Relaxed structures from a DFT study of P on Mo's site at the 1/2⟨111⟩ edge dislocation in Mo (Im-3m)

They can include metastable forms and reference structures, such as a clean host or a free molecule. Learned potentials proposed many of the starting structures, and made any amorphous part.

The defect in the dipole's cell (Mo608P), relaxed in PBEsol with the first 428 atoms held:
609
Lattice="39.4671 0 0 0.48 30.9928 -2.5555 0 0 7.6665" pbc="T T T"
Mo 0.737 15.525 -1.279
Mo 3.352 15.666 -1.283
Mo 16.553 15.688 -1.271
Mo 5.978 15.79 -1.285
Mo 13.926 15.808 -1.269
Mo 8.623 15.868 -1.281
Mo 11.278 15.875 -1.274
Mo 29.684 19.533 -1.282
Mo 27.104 19.623 -1.289
Mo 32.266 19.604 -1.273
Mo 24.531 19.795 -1.278
Mo 34.839 19.768 -1.281
Mo 37.435 19.928 -1.289
Mo 21.933 19.953 -1.27
Mo 0.596 20.058 -1.292
Mo 19.305 20.083 -1.265
Mo 3.249 20.169 -1.292
Mo 16.651 20.191 -1.264
Mo 5.921 20.255 -1.288
Mo 8.605 20.305 -1.281
Mo 11.294 20.31 -1.274
Mo 13.979 20.27 -1.267
Mo 27.971 24.166 -1.327
Mo 25.057 24.304 -1.307
Mo 22.265 24.427 -1.293
Mo 37.087 24.398 -1.264
Mo 19.516 24.539 -1.283
Mo 39.84 24.508 -1.276
Mo 3.116 24.606 -1.279
Mo 16.776 24.633 -1.279
Mo 5.853 24.684 -1.278
Mo 8.585 24.732 -1.278
Mo 11.314 24.739 -1.277
Mo 14.043 24.704 -1.277
Mo 28.253 28.445 -1.284
Mo 31.094 28.434 -1.273
Mo 33.944 28.545 -1.273
Mo 25.401 28.574 -1.285
Mo 22.545 28.731 -1.287
Mo 36.798 28.696 -1.271
Mo 39.632 28.833 -1.274
Mo 19.711 28.874 -1.284
Mo 2.982 28.958 -1.275
Mo 16.897 29.002 -1.282
Mo 5.782 29.067 -1.276
Mo 8.563 29.141 -1.276
Mo 14.105 29.103 -1.283
Mo 11.332 29.156 -1.281
Mo 31.349 24.154 -1.236
Mo 34.287 24.279 -1.249
Mo 7.921 9.15 -0.061
Mo 0.536 0.027 -0.001
Mo 17.433 0.123 -0.001
Mo 3.369 0.162 -0.002
Mo 6.193 0.287 -0.003
Mo 14.602 0.259 -0.001
Mo 8.998 0.365 -0.001
Mo 11.792 0.355 -0.001
Mo 37.024 4.211 -0.005
Mo 0.342 4.321 -0.009
Mo 3.151 4.448 -0.015
Mo 6.005 4.602 -0.018
Mo 14.806 4.567 0.015
Mo 11.882 4.737 0
Mo 8.942 4.756 -0.001
Mo 36.887 8.604 0.007
Mo 39.581 8.703 0.005
Mo 2.783 8.817 0
Mo 5.402 8.957 -0.021
Mo 10.372 9.237 0.008
Mo 36.768 13.08 0.011
Mo 39.395 13.207 0.009
Mo 2.541 13.349 0.006
Mo 5.145 13.5 0.004
Mo 7.76 13.626 0.002
Mo 13.021 13.609 -0.001
Mo 10.391 13.67 0
Mo 34.056 17.456 -0.006
Mo 36.662 17.604 -0.008
Mo 39.271 17.75 -0.011
Mo 2.426 17.883 -0.013
Mo 18.353 17.864 0.012
Mo 5.066 17.995 -0.012
Mo 15.719 17.981 0.014
Mo 7.724 18.072 -0.007
Mo 10.396 18.096 0.002
Mo 13.065 18.064 0.01
Mo 28.889 21.777 -0.039
Mo 31.322 21.8 0.047
Mo 26.404 21.953 -0.046
Mo 33.816 21.99 0.031
Mo 23.836 22.123 -0.01
Mo 36.407 22.143 0.001
Mo 21.19 22.253 0.002
Mo 39.064 22.264 -0.007
Mo 2.286 22.367 -0.008
Mo 15.813 22.448 0.007
Mo 18.508 22.36 0.006
Mo 4.986 22.452 -0.007
Mo 7.693 22.509 -0.004
Mo 10.401 22.529 0.001
Mo 13.109 22.507 0.004
Mo 30.154 26.221 -0.002
Mo 27.205 26.314 -0.014
Mo 33.105 26.345 0.016
Mo 24.314 26.489 -0.017
Mo 35.979 26.508 0.014
Mo 21.483 26.634 -0.013
Mo 38.8 26.642 0.008
Mo 2.124 26.756 0.004
Mo 18.688 26.756 -0.007
Mo 4.898 26.854 0.002
Mo 7.657 26.924 0.001
Mo 10.407 26.95 0
Mo 13.156 26.926 -0.003
Mo 15.914 26.857 -0.004
Mo 32.944 30.681 0
Mo 35.763 30.797 -0.001
Mo 38.594 30.931 -0.001
Mo 12.836 9.119 0.058
Mo 4.847 6.682 1.25
Mo 7.726 6.818 1.226
Mo 26.007 24.257 1.242
Mo 36.157 2.006 1.274
Mo 38.969 2.127 1.272
Mo 2.33 2.26 1.269
Mo 5.179 2.408 1.269
Mo 8.033 2.543 1.271
Mo 13.721 2.477 1.281
Mo 10.875 2.571 1.279
Mo 36.044 6.367 1.277
Mo 38.785 6.46 1.275
Mo 2.066 6.567 1.267
Mo 14.068 6.742 1.31
Mo 11.056 6.852 1.3
Mo 35.934 10.801 1.29
Mo 38.594 10.906 1.29
Mo 1.764 11.03 1.288
Mo 4.369 11.178 1.281
Mo 6.945 11.353 1.271
Mo 12.107 11.42 1.286
Mo 9.524 11.462 1.274
Mo 35.846 15.293 1.283
Mo 38.463 15.43 1.279
Mo 1.608 15.573 1.275
Mo 4.225 15.71 1.271
Mo 6.857 15.822 1.271
Mo 14.804 15.772 1.287
Mo 9.509 15.879 1.276
Mo 12.163 15.86 1.284
Mo 30.546 19.54 1.279
Mo 27.963 19.579 1.267
Mo 25.39 19.734 1.272
Mo 33.125 19.651 1.282
Mo 35.701 19.825 1.271
Mo 22.803 19.905 1.283
Mo 20.184 20.042 1.288
Mo 38.308 19.973 1.265
Mo 1.477 20.097 1.264
Mo 4.138 20.201 1.263
Mo 14.872 20.248 1.29
Mo 17.538 20.157 1.291
Mo 6.814 20.276 1.27
Mo 9.502 20.311 1.276
Mo 12.19 20.302 1.284
Mo 29.027 24.149 1.255
Mo 32.351 24.185 1.327
Mo 35.228 24.321 1.302
Mo 23.188 24.387 1.257
Mo 38.007 24.436 1.286
Mo 1.288 24.542 1.279
Mo 20.43 24.503 1.27
Mo 4.029 24.635 1.277
Mo 17.689 24.604 1.276
Mo 6.765 24.704 1.276
Mo 9.495 24.739 1.278
Mo 12.223 24.732 1.278
Mo 14.953 24.684 1.278
Mo 29.2 28.429 1.274
Mo 26.354 28.522 1.272
Mo 32.042 28.46 1.282
Mo 34.896 28.595 1.284
Mo 23.495 28.68 1.269
Mo 37.745 28.743 1.284
Mo 20.653 28.828 1.27
Mo 1.106 28.876 1.282
Mo 3.917 28.997 1.28
Mo 17.833 28.961 1.272
Mo 6.712 29.097 1.28
Mo 12.255 29.145 1.275
Mo 15.033 29.074 1.272
Mo 9.486 29.154 1.278
Mo 37.95 4.246 2.55
Mo 1.275 4.361 2.545
Mo 4.096 4.495 2.539
Mo 6.971 4.659 2.537
Mo 6.254 9.014 2.521
Mo 8.748 9.203 2.507
Mo 34.926 17.504 2.549
Mo 37.531 17.654 2.547
Mo 0.676 17.796 2.544
Mo 3.303 17.923 2.542
Mo 5.95 18.025 2.544
Mo 29.695 21.763 2.547
Mo 27.233 21.879 2.495
Mo 24.703 22.072 2.538
Mo 0.491 22.3 2.548
Mo 3.185 22.398 2.547
Mo 5.887 22.475 2.549
Mo 25.269 26.432 2.539
Mo 22.421 26.589 2.541
Mo 19.617 26.718 2.547
Mo 1.48 0.072 2.554
Mo 18.378 0.075 2.554
Mo 4.312 0.206 2.554
Mo 15.544 0.216 2.554
Mo 7.13 0.321 2.553
Mo 12.727 0.331 2.556
Mo 9.93 0.373 2.554
Mo 35.176 4.148 2.552
Mo 12.871 4.684 2.567
Mo 9.923 4.78 2.555
Mo 37.787 8.635 2.562
Mo 1.008 8.739 2.56
Mo 3.665 8.86 2.552
Mo 13.665 9.045 2.599
Mo 11.18 9.222 2.593
Mo 37.646 13.12 2.566
Mo 0.801 13.253 2.564
Mo 3.409 13.399 2.561
Mo 6.015 13.547 2.559
Mo 13.892 13.569 2.553
Mo 8.635 13.652 2.557
Mo 11.269 13.661 2.556
Mo 32.312 17.377 2.552
Mo 19.227 17.82 2.566
Mo 16.6 17.945 2.569
Mo 13.952 18.041 2.567
Mo 8.614 18.086 2.55
Mo 11.287 18.092 2.56
Mo 32.148 21.854 2.614
Mo 34.668 22.046 2.574
Mo 22.076 22.214 2.556
Mo 37.289 22.186 2.553
Mo 19.405 22.326 2.561
Mo 16.712 22.421 2.562
Mo 8.596 22.52 2.553
Mo 11.304 22.526 2.557
Mo 14.012 22.491 2.56
Mo 31.135 26.246 2.554
Mo 28.195 26.261 2.554
Mo 34.071 26.401 2.572
Mo 36.924 26.555 2.568
Mo 39.732 26.682 2.562
Mo 3.05 26.791 2.558
Mo 16.837 26.826 2.55
Mo 5.819 26.882 2.557
Mo 8.574 26.938 2.556
Mo 11.323 26.948 2.554
Mo 14.074 26.907 2.552
Mo 33.881 30.716 2.556
Mo 36.706 30.841 2.555
Mo 39.539 30.976 2.555
Mo 34.292 1.935 3.829
Mo 37.092 2.045 3.829
Mo 0.443 2.17 3.827
Mo 3.277 2.308 3.824
Mo 14.674 2.425 3.839
Mo 6.132 2.458 3.825
Mo 8.98 2.568 3.826
Mo 11.822 2.555 3.837
Mo 36.957 6.397 3.832
Mo 0.233 6.494 3.828
Mo 2.987 6.605 3.816
Mo 5.788 6.724 3.801
Mo 8.73 6.847 3.791
Mo 36.823 10.834 3.845
Mo 39.476 10.945 3.845
Mo 2.636 11.076 3.842
Mo 5.231 11.236 3.833
Mo 7.805 11.399 3.826
Mo 12.967 11.376 3.841
Mo 10.387 11.468 3.835
Mo 34.094 15.213 3.839
Mo 36.719 15.337 3.837
Mo 39.334 15.478 3.833
Mo 2.48 15.62 3.828
Mo 15.679 15.732 3.841
Mo 5.101 15.752 3.825
Mo 7.739 15.848 3.828
Mo 13.045 15.837 3.841
Mo 10.394 15.881 3.835
Mo 28.822 19.548 3.825
Mo 31.406 19.565 3.838
Mo 26.245 19.673 3.825
Mo 33.982 19.707 3.835
Mo 23.668 19.852 3.836
Mo 36.566 19.879 3.825
Mo 21.06 19.999 3.843
Mo 39.184 20.016 3.82
Mo 2.362 20.134 3.819
Mo 18.423 20.121 3.846
Mo 5.028 20.23 3.821
Mo 15.762 20.221 3.846
Mo 7.709 20.293 3.827
Mo 10.398 20.313 3.834
Mo 13.085 20.288 3.841
Mo 30.25 24.149 3.846
Mo 26.979 24.205 3.786
Mo 24.119 24.346 3.808
Mo 21.346 24.466 3.824
Mo 38.925 24.473 3.838
Mo 2.202 24.575 3.833
Mo 18.602 24.572 3.83
Mo 4.942 24.661 3.832
Mo 7.675 24.72 3.832
Mo 10.405 24.741 3.833
Mo 13.133 24.72 3.833
Mo 15.864 24.66 3.832
Mo 30.148 28.426 3.835
Mo 27.305 28.478 3.828
Mo 32.991 28.498 3.837
Mo 24.448 28.627 3.825
Mo 35.848 28.646 3.84
Mo 21.598 28.781 3.825
Mo 38.689 28.789 3.839
Mo 2.045 28.918 3.836
Mo 18.771 28.919 3.827
Mo 4.851 29.034 3.835
Mo 15.964 29.04 3.828
Mo 7.638 29.122 3.835
Mo 13.179 29.128 3.829
Mo 10.409 29.159 3.832
Mo 12.106 6.833 3.881
Mo 33.33 24.232 3.87
Mo 36.161 24.359 3.853
Mo 2.425 0.117 5.11
Mo 5.254 0.248 5.109
Mo 16.488 0.17 5.109
Mo 8.065 0.348 5.109
Mo 13.663 0.298 5.111
Mo 10.86 0.369 5.109
Mo 36.099 4.179 5.106
Mo 38.878 4.283 5.103
Mo 2.211 4.403 5.099
Mo 5.047 4.546 5.093
Mo 13.843 4.626 5.127
Mo 7.948 4.712 5.099
Mo 10.895 4.772 5.108
Mo 38.685 8.668 5.117
Mo 1.898 8.776 5.114
Mo 4.54 8.907 5.101
Mo 7.095 9.082 5.061
Mo 9.574 9.234 5.087
Mo 35.888 13.042 5.121
Mo 38.521 13.163 5.121
Mo 1.672 13.3 5.119
Mo 4.277 13.45 5.115
Mo 14.762 13.523 5.107
Mo 6.886 13.59 5.114
Mo 12.146 13.64 5.111
Mo 9.513 13.667 5.112
Mo 33.185 17.413 5.106
Mo 35.794 17.554 5.105
Mo 38.4 17.703 5.101
Mo 1.55 17.84 5.099
Mo 17.478 17.906 5.124
Mo 4.184 17.96 5.098
Mo 14.837 18.013 5.123
Mo 6.836 18.051 5.101
Mo 9.504 18.094 5.109
Mo 12.177 18.081 5.118
Mo 28.059 21.819 5.053
Mo 30.495 21.768 5.135
Mo 25.558 22.018 5.081
Mo 35.532 22.096 5.119
Mo 22.958 22.17 5.108
Mo 38.174 22.226 5.106
Mo 1.388 22.334 5.103
Mo 20.299 22.291 5.116
Mo 4.085 22.426 5.103
Mo 17.611 22.392 5.118
Mo 6.79 22.494 5.105
Mo 9.499 22.527 5.11
Mo 12.207 22.519 5.113
Mo 14.913 22.471 5.117
Mo 29.181 26.228 5.112
Mo 32.129 26.291 5.121
Mo 26.233 26.372 5.093
Mo 23.365 26.541 5.095
Mo 35.029 26.457 5.126
Mo 37.864 26.6 5.121
Mo 1.196 26.72 5.116
Mo 20.548 26.677 5.101
Mo 3.974 26.824 5.113
Mo 17.761 26.792 5.105
Mo 6.739 26.905 5.112
Mo 9.491 26.947 5.111
Mo 12.239 26.94 5.108
Mo 14.993 26.884 5.107
Mo 32.009 30.654 5.112
Mo 34.821 30.755 5.111
Mo 37.65 30.886 5.111
Mo 12.011 9.179 5.168
Mo 32.975 21.922 5.159
Mo 6.746 6.771 6.35
Mo 35.223 1.969 6.385
Mo 38.03 2.085 6.383
Mo 1.385 2.214 6.382
Mo 4.227 2.357 6.38
Mo 15.628 2.372 6.396
Mo 7.084 2.505 6.384
Mo 12.77 2.521 6.391
Mo 9.927 2.575 6.386
Mo 37.871 6.428 6.387
Mo 1.149 6.53 6.381
Mo 3.913 6.644 6.367
Mo 13.098 6.794 6.433
Mo 9.837 6.851 6.375
Mo 37.71 10.868 6.401
Mo 0.888 10.987 6.401
Mo 3.505 11.125 6.396
Mo 6.089 11.297 6.385
Mo 13.826 11.325 6.396
Mo 8.665 11.438 6.381
Mo 11.248 11.452 6.396
Mo 34.971 15.251 6.394
Mo 37.592 15.383 6.391
Mo 19.167 15.546 -1.275
Mo 25.997 4.097 0.006
Mo 28.737 4.066 0
Mo 31.494 4.066 -0.002
Mo 34.252 4.121 -0.003
Mo 23.245 4.183 0.001
Mo 20.466 4.286 0.008
Mo 17.66 4.412 0.011
Mo 26.053 8.509 -0.021
Mo 28.752 8.474 0.009
Mo 31.469 8.481 0.004
Mo 34.182 8.527 0.006
Mo 23.37 8.58 -0.01
Mo 20.675 8.673 -0.011
Mo 18.004 8.784 -0.008
Mo 15.368 8.925 0.016
Mo 28.772 12.894 -0.007
Mo 31.454 12.912 0.004
Mo 23.475 13.043 -0.019
Mo 26.117 12.954 -0.012
Mo 34.12 12.976 0.009
Mo 20.849 13.173 -0.011
Mo 18.236 13.317 -0.009
Mo 15.632 13.473 -0.004
Mo 28.801 17.336 -0.002
Mo 31.436 17.349 -0.004
Mo 26.178 17.43 0
Mo 23.574 17.573 0.004
Mo 20.969 17.728 0.008
Mo 30.145 30.628 -0.001
Mo 27.347 30.671 -0.002
Mo 24.532 30.783 0
Mo 21.699 30.927 -0.002
Mo 25.041 1.935 1.282
Mo 27.819 1.856 1.277
Mo 30.585 1.85 1.276
Mo 33.362 1.906 1.274
Mo 22.243 2.04 1.285
Mo 19.426 2.173 1.284
Mo 16.581 2.32 1.284
Mo 25.122 6.324 1.278
Mo 27.845 6.271 1.282
Mo 30.573 6.264 1.279
Mo 33.306 6.298 1.278
Mo 22.394 6.4 1.275
Mo 19.651 6.498 1.282
Mo 16.89 6.612 1.295
Mo 25.2 10.746 1.265
Mo 27.875 10.696 1.274
Mo 30.566 10.687 1.279
Mo 33.255 10.724 1.286
Mo 22.539 10.841 1.258
Mo 19.891 10.954 1.263
Mo 17.271 11.091 1.269
Mo 14.683 11.263 1.28
Mo 27.909 15.139 1.268
Mo 30.561 15.119 1.277
Mo 25.268 15.216 1.267
Mo 33.214 15.179 1.283
Mo 22.646 15.355 1.273
Mo 20.037 15.495 1.278
Mo 17.426 15.641 1.284
Mo 21.582 8.64 2.537
Mo 18.891 8.745 2.548
Mo 27.002 12.926 2.547
Mo 24.354 13.015 2.539
Mo 21.729 13.12 2.543
Mo 19.106 13.267 2.546
Mo 24.165 4.148 2.558
Mo 26.912 4.085 2.561
Mo 29.66 4.055 2.554
Mo 32.413 4.08 2.554
Mo 21.404 4.257 2.563
Mo 18.598 4.367 2.566
Mo 15.765 4.511 2.57
Mo 26.956 8.494 2.552
Mo 29.665 8.472 2.559
Mo 32.372 8.492 2.563
Mo 35.088 8.55 2.561
Mo 24.269 8.553 2.565
Mo 16.239 8.874 2.561
Mo 29.671 12.899 2.552
Mo 32.344 12.927 2.562
Mo 35.005 13.007 2.566
Mo 16.5 13.42 2.551
Mo 29.681 17.331 2.553
Mo 27.051 17.387 2.554
Mo 24.441 17.525 2.558
Mo 21.84 17.675 2.562
Mo 28.282 30.646 2.554
Mo 31.074 30.638 2.555
Mo 25.473 30.743 2.554
Mo 22.643 30.877 2.556
Mo 25.969 1.901 3.837
Mo 28.737 1.851 3.833
Mo 31.509 1.861 3.83
Mo 23.179 2 3.838
Mo 20.367 2.128 3.84
Mo 17.532 2.269 3.84
Mo 26.027 6.313 3.842
Mo 28.75 6.268 3.833
Mo 31.482 6.272 3.836
Mo 34.218 6.318 3.833
Mo 23.307 6.374 3.836
Mo 20.565 6.465 3.832
Mo 17.818 6.576 3.847
Mo 26.085 10.714 3.828
Mo 28.769 10.684 3.829
Mo 31.461 10.694 3.839
Mo 34.149 10.746 3.843
Mo 23.423 10.809 3.817
Mo 20.771 10.912 3.816
Mo 18.143 11.039 3.824
Mo 15.54 11.203 3.83
Mo 28.79 15.118 3.826
Mo 31.447 15.133 3.834
Mo 26.145 15.187 3.823
Mo 23.519 15.307 3.825
Mo 20.906 15.448 3.832
Mo 18.297 15.593 3.837
Mo 15.018 6.694 3.859
Mo 19.327 0.029 5.109
Mo 25.082 4.123 5.115
Mo 27.833 4.064 5.112
Mo 30.578 4.057 5.109
Mo 33.333 4.098 5.109
Mo 22.318 4.212 5.118
Mo 19.533 4.325 5.119
Mo 16.713 4.459 5.125
P 25.164 8.525 5.106
Mo 27.847 8.482 5.116
Mo 30.561 8.473 5.115
Mo 33.284 8.507 5.117
Mo 22.483 8.609 5.095
Mo 35.984 8.576 5.118
Mo 19.788 8.707 5.1
Mo 17.113 8.828 5.111
Mo 14.516 8.981 5.137
Mo 27.892 12.915 5.101
Mo 30.564 12.903 5.112
Mo 33.234 12.949 5.119
Mo 25.234 12.98 5.097
Mo 22.594 13.093 5.098
Mo 19.974 13.22 5.1
Mo 17.366 13.369 5.104
Mo 30.557 17.332 5.109
Mo 27.925 17.357 5.109
Mo 25.309 17.473 5.113
Mo 22.706 17.626 5.117
Mo 20.1 17.771 5.12
Mo 29.213 30.634 5.112
Mo 26.411 30.701 5.109
Mo 23.588 30.831 5.111
Mo 20.75 30.971 5.111
Mo 29.663 1.845 6.387
Mo 26.894 1.875 6.392
Mo 32.434 1.881 6.385
Mo 24.112 1.964 6.393
Mo 21.31 2.087 6.395
Mo 18.48 2.219 6.396
Mo 26.938 6.281 6.39
Mo 29.665 6.263 6.392
Mo 32.391 6.285 6.387
Mo 35.132 6.34 6.389
Mo 21.483 6.434 6.391
Mo 24.219 6.357 6.381
Mo 18.736 6.535 6.394
Mo 15.958 6.652 6.411
Mo 26.978 10.705 6.378
Mo 29.668 10.683 6.39
Mo 32.356 10.704 6.393
Mo 24.315 10.765 6.368
Mo 35.044 10.773 6.401
Mo 21.657 10.871 6.374
Mo 19.017 10.996 6.373
Mo 16.405 11.145 6.383
Mo 29.677 15.115 6.384
Mo 27.026 15.159 6.379
Mo 32.331 15.152 6.392
Mo 24.392 15.263 6.38
Mo 21.779 15.396 6.386

The defect in the perfect supercell (Mo215P), relaxed in PBEsol with the first 40 atoms held:
216
Lattice="21.6841 0 0 10.8421 19.9182 3.8332 0 0 7.6665" pbc="T T T"
Mo 13.553 0 0
Mo 14.456 0 2.556
Mo 14.456 8.853 2.556
Mo 9.035 13.279 2.556
Mo 11.746 13.279 2.556
Mo 14.456 13.279 2.556
Mo 17.167 13.279 2.556
Mo 13.553 2.213 3.833
Mo 13.553 6.639 3.833
Mo 13.553 11.066 3.833
Mo 21.684 15.492 3.833
Mo 24.395 15.492 3.833
Mo 27.105 15.492 3.833
Mo 12.649 0 5.111
Mo 12.649 8.853 5.111
Mo 9.939 13.279 5.111
Mo 12.649 13.279 5.111
Mo 15.36 13.279 5.111
Mo 18.07 13.279 5.111
Mo 23.491 17.705 5.111
Mo 26.202 17.705 5.111
Mo 11.746 11.066 6.389
Mo 14.456 11.066 6.389
Mo 19.877 15.492 6.389
Mo 22.588 15.492 6.389
Mo 25.298 15.492 6.389
Mo 28.009 15.492 6.389
Mo 13.553 8.853 7.667
Mo 10.842 13.279 7.667
Mo 13.553 13.279 7.667
Mo 16.263 13.279 7.667
Mo 24.395 17.705 7.667
Mo 12.649 11.066 8.944
Mo 15.36 11.066 8.944
Mo 20.781 15.492 8.944
Mo 23.491 15.492 8.944
Mo 26.202 15.492 8.944
Mo 28.912 15.492 8.944
Mo 22.588 17.705 10.222
Mo 25.298 17.705 10.222
Mo 0.002 0.004 0.002
Mo 5.419 0.005 0.002
Mo 8.129 0.004 0
Mo 10.841 0.001 0.001
Mo 18.977 0.003 0.001
Mo 1.814 2.231 1.272
Mo 4.51 2.22 1.279
Mo 7.225 2.216 1.284
Mo 9.932 2.218 1.278
Mo 12.65 2.212 1.279
Mo 15.36 2.213 1.278
Mo 18.074 2.215 1.274
Mo 20.788 2.219 1.278
Mo 4.513 6.637 1.278
Mo 7.225 6.634 1.283
Mo 9.933 6.636 1.278
Mo 12.65 6.64 1.279
Mo 15.361 6.639 1.277
Mo 20.79 6.632 1.276
Mo 3.607 4.426 2.543
Mo 0.908 0.01 2.552
Mo 3.612 0.005 2.56
Mo 6.312 0.014 2.556
Mo 9.031 0.002 2.557
Mo 11.743 0.002 2.555
Mo 17.169 0.001 2.556
Mo 19.882 0.004 2.556
Mo 6.308 4.428 2.567
Mo 9.028 4.426 2.559
Mo 11.744 4.426 2.556
Mo 14.456 4.426 2.556
Mo 17.174 4.427 2.551
Mo 19.882 4.427 2.551
Mo 22.591 4.426 2.558
Mo 6.313 8.838 2.555
Mo 19.883 8.849 2.554
Mo 22.592 8.841 2.551
Mo 25.295 8.848 2.558
Mo 9.031 8.85 2.556
Mo 11.745 8.851 2.555
Mo 17.17 8.851 2.555
Mo 19.877 13.279 2.555
Mo 22.587 13.276 2.556
Mo 28.008 13.276 2.556
Mo 2.71 2.22 3.837
Mo 5.416 2.215 3.84
Mo 8.127 2.216 3.836
Mo 10.841 2.215 3.835
Mo 16.265 2.214 3.833
Mo 18.979 2.216 3.832
Mo 21.69 2.214 3.829
Mo 5.416 6.639 3.839
Mo 8.127 6.638 3.835
Mo 10.84 6.638 3.834
Mo 16.265 6.638 3.832
Mo 18.979 6.637 3.831
Mo 21.689 6.638 3.828
Mo 24.395 6.633 3.831
Mo 8.129 11.063 3.834
Mo 10.841 11.064 3.834
Mo 16.264 11.065 3.833
Mo 18.977 11.064 3.833
Mo 21.685 11.065 3.836
Mo 24.394 11.054 3.833
Mo 27.104 11.064 3.831
Mo 10.843 15.493 3.835
Mo 13.553 15.495 3.834
Mo 16.264 15.493 3.834
Mo 18.973 15.493 3.834
Mo 29.817 15.493 3.833
Mo 1.811 0.005 5.11
Mo 4.513 0.011 5.116
Mo 7.223 0.004 5.113
Mo 9.936 0.002 5.112
Mo 15.361 0.001 5.112
Mo 18.075 0.003 5.111
Mo 20.793 0.015 5.113
Mo 4.513 4.428 5.111
Mo 7.224 4.426 5.117
Mo 9.931 4.426 5.116
Mo 12.65 4.426 5.111
Mo 15.361 4.426 5.111
Mo 18.077 4.427 5.108
Mo 20.797 4.425 5.101
Mo 23.499 4.427 5.125
Mo 7.223 8.849 5.111
Mo 20.793 8.839 5.111
Mo 23.493 8.848 5.108
Mo 26.197 8.843 5.116
Mo 9.937 8.851 5.112
Mo 15.362 8.851 5.112
Mo 18.074 8.851 5.11
Mo 7.228 13.279 5.111
Mo 20.781 13.275 5.111
Mo 23.492 13.279 5.111
Mo 26.2 13.276 5.11
Mo 9.943 17.711 5.113
Mo 12.65 17.711 5.112
Mo 15.359 17.71 5.111
Mo 18.069 17.71 5.111
Mo 20.779 17.705 5.112
Mo 28.914 17.706 5.111
Mo 3.606 2.235 6.398
Mo 6.316 2.22 6.391
Mo 9.03 2.216 6.392
Mo 11.745 2.213 6.39
Mo 14.455 2.213 6.388
Mo 17.172 2.217 6.389
Mo 19.88 2.219 6.385
Mo 22.592 2.216 6.39
Mo 3.608 6.623 6.396
Mo 6.317 6.634 6.39
Mo 9.031 6.638 6.393
Mo 11.745 6.639 6.389
Mo 14.456 6.64 6.388
Mo 17.173 6.635 6.389
Mo 19.881 6.637 6.383
Mo 22.596 6.632 6.389
Mo 6.32 11.06 6.388
Mo 9.034 11.065 6.389
Mo 17.169 11.066 6.388
Mo 19.878 11.061 6.389
Mo 22.589 11.062 6.39
Mo 25.297 11.06 6.388
Mo 9.035 15.492 6.389
Mo 11.747 15.495 6.39
Mo 14.455 15.492 6.389
Mo 17.166 15.496 6.389
Mo 2.712 0.009 7.667
Mo 16.264 0.002 7.665
P 2.712 4.425 7.668
Mo 5.403 4.426 7.675
Mo 8.119 4.427 7.672
Mo 10.843 4.426 7.669
Mo 13.553 4.426 7.667
Mo 16.262 4.427 7.665
Mo 18.987 4.426 7.662
Mo 21.702 4.427 7.659
Mo 5.42 8.849 7.665
Mo 8.128 8.85 7.667
Mo 18.977 8.849 7.667
Mo 21.687 8.848 7.666
Mo 24.394 8.844 7.667
Mo 10.841 8.851 7.668
Mo 16.265 8.851 7.666
Mo 8.131 13.278 7.667
Mo 18.975 13.278 7.666
Mo 21.684 13.277 7.666
Mo 24.394 13.276 7.666
Mo 27.105 13.278 7.665
Mo 10.844 17.707 7.669
Mo 13.553 17.717 7.667
Mo 16.262 17.706 7.664
Mo 18.971 17.707 7.667
Mo 21.683 17.706 7.667
Mo 27.107 17.707 7.666
Mo 29.819 17.708 7.667
Mo 18.076 6.637 8.942
Mo 23.499 6.618 8.937
Mo 7.226 11.063 8.944
Mo 9.938 11.065 8.945
Mo 18.072 11.065 8.944
Mo 20.785 11.059 8.945
Mo 23.491 11.061 8.944
Mo 26.2 11.062 8.944
Mo 9.94 15.495 8.944
Mo 12.65 15.492 8.946
Mo 15.36 15.495 8.944
Mo 18.07 15.492 8.945
Mo 25.298 13.279 10.22
Mo 11.748 17.709 10.223
Mo 14.456 17.71 10.223
Mo 17.163 17.712 10.222
Mo 19.875 17.706 10.222
Mo 28.01 17.706 10.221
Mo 30.721 17.708 10.223
